Relaxed structures from a DFT study of these cases:
- (benzene)(1,3-cyclohexadiene)ruthenium adsorbed on a full inhibitor layer of bis(dimethylamino)dimethylsilane (bound by SiMe2(NMe2)2 + H* → SiC4H12N* + C2H7N; 2.1 per nm²) on amorphous SiO2 with 4.1 OH per nm²
- the reaction O-H* + Ru(C6H6)(chd) → O-Ru(C6H6)(chd·H)* (Ru(C6H6)(chd) = (benzene)(1,3-cyclohexadiene)ruthenium) at a full inhibitor layer of bis(dimethylamino)dimethylsilane (bound by SiMe2(NMe2)2 + H* → SiC4H12N* + C2H7N; 2.1 per nm²) on amorphous SiO2 with 4.1 OH per nm²
- the reaction [C4H12NSi]* + Ru(C6H6)(chd) → [C4H12NSi]Ru(C6H6)* + chd (Ru(C6H6)(chd) = (benzene)(1,3-cyclohexadiene)ruthenium) at a full inhibitor layer of bis(dimethylamino)dimethylsilane (bound by SiMe2(NMe2)2 + H* → SiC4H12N* + C2H7N; 2.1 per nm²) on amorphous SiO2 with 4.1 OH per nm²
- the reaction Ru(C6H6)(chd) → Ru(C6H6)* + chd (Ru(C6H6)(chd) = (benzene)(1,3-cyclohexadiene)ruthenium) at a full inhibitor layer of bis(dimethylamino)dimethylsilane (bound by SiMe2(NMe2)2 + H* → SiC4H12N* + C2H7N; 2.1 per nm²) on amorphous SiO2 with 4.1 OH per nm²
- (benzene)(1,3-cyclohexadiene)ruthenium adsorbed on a full inhibitor layer of bis(dimethylamino)dimethylsilane (bound by SiMe2(NMe2)2 + H* → SiC4H12N* + C2H7N; 2.1 per nm²), less one molecule per cell, on amorphous SiO2 with 4.1 OH per nm²
- the reaction O-H* + Ru(C6H6)(chd) → O-Ru(C6H6)(chd·H)* (Ru(C6H6)(chd) = (benzene)(1,3-cyclohexadiene)ruthenium) at a full inhibitor layer of bis(dimethylamino)dimethylsilane (bound by SiMe2(NMe2)2 + H* → SiC4H12N* + C2H7N; 2.1 per nm²), less one molecule per cell, on amorphous SiO2 with 4.1 OH per nm²
- the reaction [C4H12NSi]* + Ru(C6H6)(chd) → [C4H12NSi]Ru(C6H6)* + chd (Ru(C6H6)(chd) = (benzene)(1,3-cyclohexadiene)ruthenium) at a full inhibitor layer of bis(dimethylamino)dimethylsilane (bound by SiMe2(NMe2)2 + H* → SiC4H12N* + C2H7N; 2.1 per nm²), less one molecule per cell, on amorphous SiO2 with 4.1 OH per nm²
- the reaction Ru(C6H6)(chd) → Ru(C6H6)* + chd (Ru(C6H6)(chd) = (benzene)(1,3-cyclohexadiene)ruthenium) at a full inhibitor layer of bis(dimethylamino)dimethylsilane (bound by SiMe2(NMe2)2 + H* → SiC4H12N* + C2H7N; 2.1 per nm²), less one molecule per cell, on amorphous SiO2 with 4.1 OH per nm²

They can include metastable forms and reference structures, such as a clean host or a free molecule. Learned potentials proposed many of the starting structures, and made any amorphous part.

A slab (C18H51N3O60RuSi32), relaxed in r2SCAN+rVV10 with the first 34 atoms held:
165
Lattice="12.0481 0 0 -0.1842 12.0409 0 0 0 30" pbc="T T F"
H 6.495 8.504 6
H 1.397 2.37 6.221
H 5.891 4.253 6.189
H 11.44 11.547 6.235
O 0.269 11.591 6.618
O 0.771 2.226 6.933
O 8.161 3.645 7.092
H 10.633 4.226 7.212
Si 6.606 3.958 7.436
Si 6.571 8.685 7.449
Si 0.771 0.764 7.654
O 7.192 10.182 7.744
H 2.94 4.14 7.884
Si 9.444 3.98 8.027
O 5.941 2.668 8.148
O 7.549 7.546 8.092
O 5.076 8.57 8.086
O 2.237 0.405 8.21
O 6.488 5.182 8.481
O 9.145 0.083 8.704
O 11.695 0.874 8.784
O 9.067 5.368 8.81
O 3.884 10.753 8.875
O 9.703 2.679 8.951
Si 7.654 6.183 8.968
Si 7.948 10.878 9.001
Si 3.326 0.06 9.346
Si 10.2 1.178 9.301
Si 4.285 9.267 9.312
O 8.806 9.659 9.647
O 2.968 8.441 9.835
O 6.863 11.426 10.101
O 5.329 9.28 10.562
O 2.308 11.819 10.685
Si 3.019 4.303 9.336
O 3.023 5.897 9.478
O 4.475 1.162 9.662
Si 5.368 2.513 9.666
O 4.387 3.744 9.992
O 1.808 3.616 10.169
O 7.323 6.45 10.528
Si 2.85 7.028 10.59
O 6.559 2.629 10.781
O 10.339 1.074 10.901
Si 9.193 9.472 11.216
O 1.411 6.805 11.3
O 10.676 10.015 11.46
O 11.738 3.242 11.555
O 4.13 7.042 11.601
Si 1.306 3.325 11.685
O 9.012 7.963 11.743
Si 7.098 11.485 11.705
Si 10.492 2.303 11.941
O 9.074 3.149 11.859
Si 4.966 8.412 11.92
O 7.975 0.851 12.019
Si 7.605 2.413 12
Si 7.662 7.088 11.97
Si 2.001 0.304 12.13
O 8.158 10.344 12.107
O 1.984 1.938 12.22
O 0.298 11.861 12.312
O 6.412 7.991 12.502
O 1.654 4.592 12.665
O 5.852 11.358 12.725
Si 1.129 6.14 12.76
O 3.982 9.288 12.847
Si 11.437 10.614 12.753
O 7.924 5.978 13.095
O 0.329 9.398 13.239
O 11.644 6.203 13.302
O 2.717 11.623 13.268
O 10.779 1.779 13.431
O 7.073 2.754 13.487
H 9.313 3.905 13.576
O 1.895 7.174 13.771
O 10.358 11.203 13.83
H 5.055 4.983 14.035
Si 3.353 10.291 13.953
Si 1.123 8.514 14.343
H 7.921 10.276 14.364
Si 5.935 11.323 14.381
Si 10.289 0.653 14.486
O 9.298 4.238 14.484
Si 8.533 5.671 14.571
O 8.73 0.967 14.755
Si 7.38 1.876 14.854
Si 11.261 6.549 14.878
H 6.01 7.891 14.893
O 2.293 9.484 14.881
O 7.114 10.34 14.885
O 4.537 10.75 14.936
O 6.202 0.776 14.962
O 9.66 6.784 14.964
H 4.309 7.336 14.95
C 4.788 4.794 15.08
H 3.724 5.028 15.179
H 4.924 3.729 15.275
O -0.028 7.941 15.329
C 5.179 7.617 15.546
O 7.402 5.579 15.703
O 11.807 5.375 15.801
O 11.118 0.738 15.855
H 1.765 0.694 16.103
H 7.53 3.711 16.095
H 4.919 8.544 16.056
O 7.309 2.771 16.179
H 2.004 3.495 16.153
Si 5.822 5.887 16.206
H 10.109 9.634 16.276
H 0.54 2.603 16.536
H 2.666 11.41 16.53
C 1.242 3.344 16.922
H 8.869 10.758 16.855
C 1.789 11.974 16.855
N 0.654 11.078 17.007
H 10.361 3.074 17.116
C 9.87 10.363 17.053
Si 11.116 11.739 17.142
H 9.267 4.452 17.249
Si 0.344 4.919 17.284
H 2.245 6.515 17.311
H 1.789 9.366 17.447
H 3.596 4.702 17.515
H 6.461 10.143 17.469
H 2.245 0.441 17.794
H 1.728 2.927 17.806
C 9.986 3.834 17.802
N 5.613 5.202 17.844
H 4.02 10.047 17.832
Ru 5.446 7.387 17.905
C 0.976 9.96 17.877
H 4.629 3.336 17.977
C 1.404 6.276 17.97
H 0.111 9.304 17.989
H 9.82 9.833 18.007
C 4.425 4.402 18.146
H 0.827 7.193 18.093
C 6.068 9.48 18.231
N 11.068 4.639 18.344
H 6.937 3.668 18.439
H 7.62 5.317 18.445
C 4.658 9.413 18.436
H 9.439 3.329 18.606
C 11.049 0.681 18.7
H 11.656 1.587 18.734
C 6.734 4.723 18.653
H 9.902 6.385 18.731
H 10.004 0.976 18.818
H 8.021 8.723 18.843
H 1.831 6.01 18.941
H 1.297 10.284 18.881
C 6.949 8.643 18.959
H 4.133 4.543 19.192
C 10.567 5.665 19.24
C 4.082 8.531 19.379
H 11.316 0.066 19.565
H 3.017 8.519 19.563
H 6.491 4.818 19.716
H 11.388 6.22 19.693
C 6.376 7.701 19.846
H 9.989 5.204 20.049
C 4.956 7.625 20.023
H 7.014 7.005 20.376
H 4.553 6.864 20.684

A slab (C20H48N2O60RuSi31), relaxed in r2SCAN+rVV10 with the first 34 atoms held:
162
Lattice="12.0481 0 0 -0.1842 12.0409 0 0 0 30" pbc="T T F"
H 6.495 8.504 6
H 1.397 2.37 6.221
H 5.891 4.253 6.189
H 11.44 11.547 6.236
O 0.269 11.591 6.618
O 0.771 2.226 6.933
O 8.161 3.645 7.092
H 10.633 4.226 7.212
Si 6.606 3.958 7.436
Si 6.571 8.685 7.449
Si 0.771 0.764 7.654
O 7.192 10.182 7.744
H 2.94 4.14 7.884
Si 9.444 3.98 8.027
O 5.941 2.668 8.148
O 7.549 7.546 8.092
O 5.076 8.57 8.086
O 2.237 0.405 8.21
O 6.488 5.182 8.481
O 9.145 0.083 8.704
O 11.695 0.874 8.784
O 9.067 5.368 8.81
O 3.884 10.753 8.875
O 9.703 2.679 8.951
Si 7.654 6.183 8.968
Si 7.948 10.878 9.001
Si 3.326 0.06 9.346
Si 10.2 1.178 9.301
Si 4.285 9.267 9.312
O 8.806 9.659 9.647
O 2.968 8.441 9.835
O 6.863 11.426 10.101
O 5.329 9.28 10.562
O 2.308 11.819 10.685
Si 3.021 4.294 9.33
O 3.015 5.889 9.469
O 4.473 1.164 9.661
Si 5.367 2.513 9.663
O 4.392 3.747 9.992
O 1.815 3.579 10.145
O 7.319 6.453 10.525
Si 2.848 7.022 10.576
O 6.563 2.627 10.766
O 10.345 1.081 10.899
Si 9.182 9.485 11.226
O 1.403 6.791 11.28
O 11.747 3.261 11.541
O 10.65 10.034 11.536
O 4.13 7.035 11.585
Si 1.318 3.305 11.665
O 9.003 7.972 11.741
Si 7.082 11.501 11.705
O 9.068 3.164 11.84
Si 10.491 2.325 11.922
Si 4.966 8.403 11.919
O 7.971 0.861 12.028
Si 7.602 2.425 11.992
Si 7.662 7.087 11.967
Si 2.002 0.277 12.142
O 8.132 10.349 12.109
O 1.967 1.913 12.218
O 0.315 11.807 12.364
O 6.402 7.967 12.517
O 1.723 4.574 12.624
Si 1.18 6.115 12.745
O 5.827 11.382 12.712
Si 11.404 10.614 12.846
O 3.994 9.258 12.877
O 7.954 5.971 13.078
O 2.74 11.603 13.267
O 10.77 1.81 13.407
O 11.726 6.092 13.361
O 0.219 9.356 13.382
O 7.049 2.794 13.463
H 9.303 3.862 13.591
O 1.945 7.183 13.719
H 5.02 5.608 13.903
O 10.353 11.261 13.921
Si 3.37 10.278 13.974
H 7.923 10.349 14.218
Si 1.142 8.463 14.377
Si 5.938 11.359 14.374
Si 10.285 0.737 14.528
O 9.28 4.21 14.493
Si 8.571 5.672 14.548
O 8.725 1.082 14.778
O 7.181 10.434 14.826
O 6.179 0.819 14.937
Si 7.343 1.936 14.85
H 4.802 4.166 14.889
C 4.75 5.256 14.903
Si 11.32 6.433 14.929
O 9.732 6.75 14.93
O 2.287 9.48 14.894
O 4.562 10.741 14.94
H 1.06 2.613 14.98
H 3.715 5.558 15.079
H 5.977 8.244 15.135
H 2.362 3.78 15.233
O 0.109 7.76 15.411
C 1.63 3.15 15.741
O 7.458 5.649 15.702
O 11.158 0.869 15.859
O 11.683 5.203 15.878
H 7.476 3.775 16.113
C 5.77 7.87 16.139
H 9.593 9.469 16.108
O 7.192 2.851 16.156
Si 5.876 6.029 16.158
H 2.185 2.408 16.321
H 11.162 1.744 16.361
H 4.77 8.209 16.423
Si 0.485 4.148 16.801
H 6.487 8.36 16.802
H 9.673 4.235 17.112
C 9.912 9.254 17.12
H 4.466 3.729 17.153
H 6.128 10.634 17.194
H 11.206 10.987 17.238
H 8.644 7.505 17.314
H 8.264 0.105 17.424
N 11.356 3.03 17.479
N 5.591 5.411 17.723
H 2.14 5.752 17.684
C 9.353 8.155 17.807
C 10.834 10.115 17.762
C 10.048 3.557 17.876
H 9.333 2.736 17.983
C 4.994 4.123 18.022
C 1.353 5.128 18.117
H 0.822 1.759 18.227
C 6.265 11.127 18.158
H 5.597 12 18.154
H 5.744 3.379 18.318
C 7.706 11.576 18.274
C 11.889 2.14 18.518
H 11.224 1.279 18.644
H 0.651 5.791 18.63
H 6.678 6.97 18.642
H 10.097 4.098 18.832
H 4.273 4.226 18.843
H 1.822 4.485 18.864
C 6.277 5.981 18.87
H 5.523 9.221 18.893
Ru 8.985 9.995 19.001
C 11.198 9.875 19.112
H 7.109 5.343 19.203
C 9.732 7.921 19.161
C 5.914 10.161 19.295
H 11.983 2.648 19.487
H -0.162 10.545 19.613
C 8.256 11.914 19.554
H 9.121 0.701 19.726
H 5.587 6.091 19.715
H 9.269 7.111 19.712
C 10.681 8.749 19.8
H 5.118 10.574 19.929
C 7.143 9.878 20.14
C 7.955 10.973 20.581
H 10.951 8.567 20.833
H 7.04 9.048 20.837
H 8.394 11.046 21.57

A slab (C20H48N2O60RuSi31), relaxed in r2SCAN+rVV10 with the first 34 atoms held:
162
Lattice="12.0481 0 0 -0.1842 12.0409 0 0 0 30" pbc="T T F"
H 6.495 8.504 6
H 1.397 2.37 6.221
H 5.891 4.253 6.189
H 11.44 11.547 6.236
O 0.269 11.591 6.618
O 0.771 2.226 6.933
O 8.161 3.645 7.092
H 10.633 4.226 7.212
Si 6.606 3.958 7.436
Si 6.571 8.685 7.449
Si 0.771 0.764 7.654
O 7.192 10.182 7.744
H 2.94 4.14 7.884
Si 9.444 3.98 8.027
O 5.941 2.668 8.148
O 7.549 7.546 8.092
O 5.076 8.57 8.086
O 2.237 0.405 8.21
O 6.488 5.182 8.481
O 9.145 0.083 8.704
O 11.695 0.874 8.784
O 9.067 5.368 8.81
O 3.884 10.753 8.875
O 9.703 2.679 8.951
Si 7.654 6.183 8.968
Si 7.948 10.878 9.001
Si 3.326 0.06 9.346
Si 10.2 1.178 9.301
Si 4.285 9.267 9.312
O 8.806 9.659 9.647
O 2.968 8.441 9.835
O 6.863 11.426 10.101
O 5.329 9.28 10.562
O 2.308 11.819 10.685
Si 3.023 4.297 9.331
O 3.018 5.892 9.472
O 4.472 1.163 9.661
Si 5.366 2.512 9.662
O 4.392 3.746 9.991
O 1.815 3.589 10.151
O 7.311 6.46 10.519
Si 2.852 7.024 10.58
O 6.56 2.617 10.77
O 10.343 1.075 10.898
Si 9.186 9.483 11.225
O 1.409 6.796 11.288
O 11.743 3.257 11.535
O 10.65 10.043 11.534
O 4.133 7.036 11.589
Si 1.313 3.311 11.668
O 9.01 7.967 11.732
Si 7.089 11.489 11.707
O 9.065 3.157 11.826
Si 10.489 2.321 11.918
Si 4.968 8.405 11.921
O 7.972 0.852 12.034
Si 7.603 2.415 11.991
Si 7.661 7.091 11.96
Si 2.003 0.285 12.14
O 8.138 10.342 12.111
O 1.971 1.921 12.219
O 0.314 11.823 12.36
O 6.41 7.981 12.51
O 1.704 4.578 12.635
O 5.844 11.359 12.728
Si 1.173 6.123 12.751
Si 11.404 10.627 12.842
O 3.985 9.264 12.866
O 7.948 5.961 13.054
O 2.74 11.613 13.27
O 10.761 1.814 13.405
O 11.712 6.123 13.352
O 0.235 9.369 13.356
O 7.059 2.778 13.467
H 9.324 3.877 13.522
O 1.935 7.185 13.736
O 10.365 11.271 13.929
Si 3.364 10.279 13.967
O 9.33 4.219 14.427
Si 1.135 8.478 14.37
H 7.965 10.352 14.404
Si 5.944 11.328 14.385
Si 10.307 0.748 14.544
Si 8.588 5.658 14.511
O 8.741 1.075 14.819
O 6.206 0.787 14.95
Si 7.353 1.927 14.855
Si 11.291 6.479 14.911
O 9.702 6.785 14.9
O 2.278 9.494 14.894
O 7.132 10.354 14.887
O 4.554 10.731 14.943
H 4.896 6.632 14.962
H 5.789 8.148 15.126
H 1.36 2.78 15.211
H 2.427 4.169 15.446
O 0.076 7.807 15.402
O 7.475 5.566 15.661
C 5.313 7.339 15.685
O 11.207 0.89 15.856
O 11.632 5.263 15.883
C 1.787 3.449 15.962
H 7.283 3.824 16.036
O 7.174 2.862 16.144
H 4.499 7.772 16.267
H 11.233 1.765 16.352
H 3.919 0.67 16.458
H 2.427 2.853 16.617
Si 6.589 6.513 16.744
Si 0.44 4.306 16.897
H 4.001 5.382 16.905
H 8.13 8.421 16.898
H 9.594 4.106 16.958
H 4.756 3.799 17.173
H 5.866 9.935 17.221
H 3.438 9.256 17.39
C 3.801 0.758 17.53
N 11.36 3.089 17.475
C 4.603 4.798 17.601
C 7.85 7.601 17.564
H 1.722 11.755 17.571
H 5.747 1.67 17.826
C 9.993 3.515 17.779
H 8.76 7.037 17.786
H 9.35 2.638 17.899
N 5.852 5.479 17.883
H 1.709 6.163 17.923
C 2.664 0.211 18.167
C 5.37 9.778 18.172
C 4.851 1.305 18.313
C 1.049 5.373 18.291
C 4.013 9.333 18.311
H 0.903 2.043 18.387
H 4.025 4.676 18.525
H 7.47 8.034 18.488
C 11.906 2.287 18.575
H 11.355 1.346 18.662
H 6.882 3.823 18.726
H 9.942 4.104 18.706
H 0.209 5.858 18.795
H 1.605 4.802 19.038
C 6.6 4.86 18.961
H 3.971 7.321 19.074
Ru 4.245 11.321 19.084
H 7.512 5.422 19.167
C 3.653 8.327 19.385
C 5.982 10.142 19.407
H 6.967 10.594 19.441
H 11.843 2.814 19.537
H 2.565 8.291 19.492
C 2.521 0.268 19.583
C 4.699 1.415 19.72
H 6 4.844 19.879
H 1.468 11.884 20.066
C 3.549 0.879 20.346
H 5.495 1.835 20.322
C 5.123 9.99 20.545
C 4.313 8.719 20.714
H 4.96 7.909 21.082
H 3.476 0.889 21.427
H 3.556 8.879 21.486
H 5.479 10.432 21.475

A slab (C20H48N2O60RuSi31), relaxed in r2SCAN+rVV10 with the first 34 atoms held:
162
Lattice="12.0481 0 0 -0.1842 12.0409 0 0 0 30" pbc="T T F"
H 6.495 8.504 6
H 1.397 2.37 6.221
H 5.891 4.253 6.189
H 11.44 11.547 6.236
O 0.269 11.591 6.618
O 0.771 2.226 6.933
O 8.161 3.645 7.092
H 10.633 4.226 7.212
Si 6.606 3.958 7.436
Si 6.571 8.685 7.449
Si 0.771 0.764 7.654
O 7.192 10.182 7.744
H 2.94 4.14 7.884
Si 9.444 3.98 8.027
O 5.941 2.668 8.148
O 7.549 7.546 8.092
O 5.076 8.57 8.086
O 2.237 0.405 8.21
O 6.488 5.182 8.481
O 9.145 0.083 8.704
O 11.695 0.874 8.784
O 9.067 5.368 8.81
O 3.884 10.753 8.875
O 9.703 2.679 8.951
Si 7.654 6.183 8.968
Si 7.948 10.878 9.001
Si 3.326 0.06 9.346
Si 10.2 1.178 9.301
Si 4.285 9.267 9.312
O 8.806 9.659 9.647
O 2.968 8.441 9.835
O 6.863 11.426 10.101
O 5.329 9.28 10.562
O 2.308 11.819 10.685
Si 3.022 4.294 9.33
O 3.018 5.89 9.467
O 4.474 1.163 9.661
Si 5.367 2.513 9.663
O 4.391 3.747 9.991
O 1.815 3.581 10.145
O 7.319 6.452 10.526
Si 2.849 7.022 10.575
O 6.563 2.626 10.767
O 10.344 1.081 10.899
Si 9.181 9.485 11.227
O 1.403 6.788 11.276
O 11.745 3.261 11.539
O 10.648 10.034 11.539
O 4.131 7.035 11.583
Si 1.316 3.306 11.665
O 9.002 7.972 11.741
Si 7.08 11.502 11.705
O 9.068 3.164 11.838
Si 10.49 2.325 11.921
Si 4.966 8.403 11.919
O 7.971 0.861 12.028
Si 7.602 2.425 11.993
Si 7.662 7.086 11.968
Si 2.001 0.277 12.142
O 8.129 10.348 12.109
O 1.966 1.913 12.217
O 0.314 11.807 12.362
O 6.402 7.967 12.517
O 1.719 4.574 12.624
Si 1.177 6.116 12.742
O 5.825 11.385 12.711
Si 11.403 10.616 12.848
O 3.995 9.259 12.876
O 7.953 5.97 13.079
O 2.738 11.602 13.267
O 10.769 1.81 13.406
O 11.722 6.098 13.354
O 0.218 9.358 13.385
O 7.048 2.794 13.464
H 9.303 3.86 13.592
O 1.943 7.184 13.715
H 5.02 5.648 13.902
O 10.354 11.263 13.923
Si 3.37 10.278 13.973
H 7.907 10.331 14.189
Si 1.141 8.463 14.376
Si 5.938 11.361 14.372
Si 10.285 0.74 14.53
O 9.278 4.208 14.493
Si 8.569 5.669 14.549
O 8.725 1.086 14.782
O 7.187 10.442 14.819
O 6.179 0.82 14.939
Si 7.343 1.937 14.852
H 4.798 4.195 14.871
C 4.749 5.285 14.897
Si 11.318 6.434 14.924
O 9.73 6.748 14.929
O 2.29 9.477 14.892
O 4.562 10.743 14.94
H 1.105 2.593 15.021
H 3.715 5.588 15.077
H 2.365 3.812 15.234
H 6 8.256 15.154
O 0.11 7.757 15.41
O 7.456 5.644 15.703
C 1.66 3.171 15.764
O 11.162 0.874 15.858
O 11.685 5.199 15.866
H 7.473 3.775 16.115
H 9.484 9.355 16.103
O 7.19 2.852 16.158
Si 5.878 6.037 16.162
C 5.794 7.88 16.157
H 11.17 1.75 16.358
H 2.244 2.465 16.359
H 4.801 8.232 16.449
Si 0.491 4.162 16.804
H 6.523 8.355 16.817
H 4.478 3.722 17.12
H 9.684 4.242 17.128
C 9.855 9.171 17.103
H 11.116 10.936 17.131
H 6.195 10.655 17.205
H 8.626 7.413 17.402
H 8.333 0.117 17.491
N 11.37 3.036 17.478
N 5.577 5.41 17.72
H 2.127 5.786 17.695
C 10.787 10.067 17.686
C 9.351 8.083 17.843
C 10.06 3.552 17.882
H 9.347 2.728 17.974
C 4.978 4.119 18.003
C 1.333 5.165 18.121
H 0.844 1.766 18.212
C 6.318 11.137 18.176
H 5.657 12.015 18.17
H 5.723 3.38 18.321
C 7.761 11.569 18.321
C 11.913 2.144 18.511
H 11.251 1.281 18.637
H 0.618 5.833 18.609
H 6.635 6.97 18.668
H 10.107 4.076 18.847
H 4.234 4.219 18.802
H 1.788 4.534 18.887
C 6.235 5.978 18.883
H 5.516 9.243 18.878
Ru 9.011 9.948 19.005
C 11.231 9.857 19.017
H 7.065 5.343 19.231
C 9.787 7.893 19.188
C 5.94 10.16 19.295
H -0.037 2.649 19.48
H -0.117 10.55 19.467
C 8.309 11.858 19.613
H 5.528 6.079 19.714
H 9.189 0.626 19.811
H 9.355 7.096 19.781
C 10.755 8.749 19.759
H 5.16 10.588 19.941
C 7.162 9.823 20.13
C 7.992 10.888 20.609
H 11.074 8.599 20.783
H 7.043 8.972 20.798
H 8.432 10.921 21.599

A slab (C8H34N2O60Si31), relaxed in r2SCAN+rVV10 with the first 34 atoms held:
135
Lattice="12.0481 0 0 -0.1842 12.0409 0 0 0 27.5" pbc="T T F"
H 6.495 8.504 6
H 1.397 2.37 6.221
H 5.891 4.253 6.189
H 11.44 11.547 6.235
O 0.269 11.591 6.618
O 0.771 2.226 6.933
O 8.161 3.645 7.092
H 10.633 4.226 7.212
Si 6.606 3.958 7.436
Si 6.571 8.685 7.449
Si 0.771 0.764 7.654
O 7.192 10.182 7.743
H 2.94 4.14 7.884
Si 9.444 3.98 8.027
O 5.941 2.668 8.148
O 7.549 7.546 8.092
O 5.076 8.57 8.086
O 2.237 0.405 8.21
O 6.488 5.182 8.481
O 9.145 0.083 8.704
O 11.695 0.874 8.784
O 9.067 5.368 8.81
O 3.884 10.753 8.875
O 9.703 2.679 8.951
Si 7.654 6.183 8.968
Si 7.948 10.878 9
Si 3.326 0.06 9.347
Si 10.2 1.178 9.301
Si 4.285 9.267 9.312
O 8.806 9.659 9.647
O 2.968 8.441 9.835
O 6.863 11.426 10.101
O 5.329 9.28 10.562
O 2.308 11.819 10.685
Si 3.018 4.295 9.33
O 3.008 5.889 9.474
O 4.473 1.164 9.662
Si 5.366 2.515 9.663
O 4.389 3.748 9.991
O 1.811 3.58 10.144
O 7.318 6.454 10.525
Si 2.845 7.025 10.579
O 6.556 2.633 10.774
O 10.342 1.075 10.899
Si 9.186 9.486 11.224
O 1.399 6.804 11.283
O 11.741 3.253 11.537
O 10.658 10.033 11.521
O 4.128 7.037 11.586
Si 1.311 3.306 11.662
O 9.009 7.972 11.735
Si 7.086 11.491 11.708
O 9.069 3.159 11.837
Si 10.489 2.317 11.922
Si 4.967 8.404 11.92
O 7.967 0.858 12.019
Si 7.603 2.421 11.991
Si 7.668 7.09 11.964
Si 2.003 0.281 12.14
O 8.143 10.349 12.109
O 1.97 1.918 12.217
O 0.315 11.815 12.353
O 6.403 7.963 12.515
O 1.696 4.581 12.622
Si 1.158 6.122 12.741
O 5.841 11.367 12.728
Si 11.415 10.61 12.829
O 3.993 9.258 12.878
O 7.969 5.973 13.07
O 11.696 6.123 13.343
O 0.245 9.353 13.345
O 2.736 11.604 13.268
O 10.77 1.803 13.408
O 7.07 2.78 13.475
H 9.305 3.864 13.572
H 5.147 5.543 13.639
O 1.93 7.169 13.735
O 10.376 11.245 13.918
Si 3.364 10.277 13.973
Si 1.135 8.466 14.37
H 7.983 10.42 14.444
Si 5.936 11.341 14.389
Si 10.306 0.717 14.526
H 4.859 4.053 14.526
O 9.309 4.215 14.473
Si 8.566 5.66 14.545
C 4.794 5.14 14.592
H 3.744 5.425 14.686
O 8.731 1.013 14.758
Si 7.373 1.903 14.847
O 6.19 0.807 14.944
H 1.013 2.658 14.885
Si 11.303 6.45 14.918
O 2.281 9.478 14.893
O 7.13 10.38 14.888
O 4.549 10.741 14.948
O 9.711 6.739 14.975
H 2.387 3.732 15.172
H 5.929 8.171 15.17
O 0.076 7.791 15.399
C 1.618 3.134 15.661
O 7.416 5.596 15.663
O 11.166 0.86 15.862
O 11.716 5.223 15.851
Si 5.78 5.864 15.985
H 7.503 3.75 16.102
C 5.571 7.697 16.086
H 2.119 2.338 16.216
O 7.286 2.809 16.164
H 4.518 7.959 16.212
H 11.184 1.737 16.351
H 4.367 3.453 16.671
Si 0.527 4.159 16.749
H 6.13 8.155 16.904
H 9.718 4.259 17.102
N 11.405 3.062 17.468
N 5.389 5.108 17.467
C 4.784 3.798 17.615
H 2.278 5.688 17.596
H 5.511 3.05 17.948
C 10.105 3.598 17.874
H 9.392 2.781 18.007
C 1.44 5.141 18.037
H 0.886 1.812 18.217
H 3.973 3.839 18.353
C 11.957 2.197 18.515
H 0.77 5.871 18.497
H 6.439 6.555 18.576
H 11.3 1.338 18.671
C 5.981 5.575 18.706
H 10.168 4.157 18.819
H 1.843 4.508 18.83
H 6.756 4.884 19.068
H 0.019 2.726 19.471
H 5.221 5.66 19.493
